Relaxed point defects in CaAg2Al3 (P6/mmm)

Each is one defect in a periodic cell, named by the atoms that it adds and removes. Nearby atoms may have rearranged, and its site needn't be the most stable one. Unless it was free, the lattice is the bulk crystal's, which may come from another functional.

One Al vacancy (Ag18Al26Ca9), relaxed in r2SCAN:
53
Lattice="0 9.5346 0 8.2572 -4.7673 0 0 0 -13.1597" pbc="T T T"
Ag 5.495 -3.158 -13.155
Ag 0.01 3.158 -13.155
Ag 5.495 3.158 -13.155
Ag 0.01 6.377 -13.155
Ag 2.752 -1.586 -13.126
Ag 2.752 1.586 -13.126
Al 6.881 -2.384 -10.966
Al 4.105 -2.338 -10.966
Al 1.4 2.338 -10.966
Al 4.105 2.338 -10.966
Al 6.881 2.384 -10.966
Al 0.083 4.767 -10.966
Al 5.422 4.767 -10.966
Al 1.4 7.196 -10.966
Ag 5.495 -3.158 -8.778
Ag 2.752 -1.586 -8.807
Ag 2.752 1.586 -8.807
Ag 0.01 3.158 -8.778
Ag 5.495 3.158 -8.778
Ca 2.752 4.767 -8.771
Ag 0.01 6.377 -8.778
Ca 5.519 0 -8.723
Ca 8.243 4.767 -8.723
Al 4.125 -2.382 -6.576
Al 6.881 -2.384 -6.579
Al 2.752 0 -6.623
Al 1.38 2.382 -6.576
Al 4.125 2.382 -6.576
Al 6.881 2.384 -6.579
Al 0.002 4.767 -6.59
Al 5.503 4.767 -6.59
Al 1.38 7.153 -6.576
Ag 2.752 -1.572 -4.387
Ca 5.51 0 -4.387
Ag 2.752 1.572 -4.387
Ag 0.008 3.185 -4.387
Ag 5.497 3.185 -4.387
Ca 2.752 4.767 -4.387
Ca 8.252 4.767 -4.387
Ag 0.008 6.35 -4.387
Ag 5.497 6.35 -4.387
Al 4.125 -2.382 -2.197
Al 6.881 -2.384 -2.194
Al 2.752 0 -2.15
Al 1.38 2.382 -2.197
Al 4.125 2.382 -2.197
Al 6.881 2.384 -2.194
Al 0.002 4.767 -2.184
Al 5.503 4.767 -2.184
Al 1.38 7.153 -2.197
Ca 5.519 0 -0.05
Ca 2.752 4.767 -0.003
Ca 8.243 4.767 -0.05
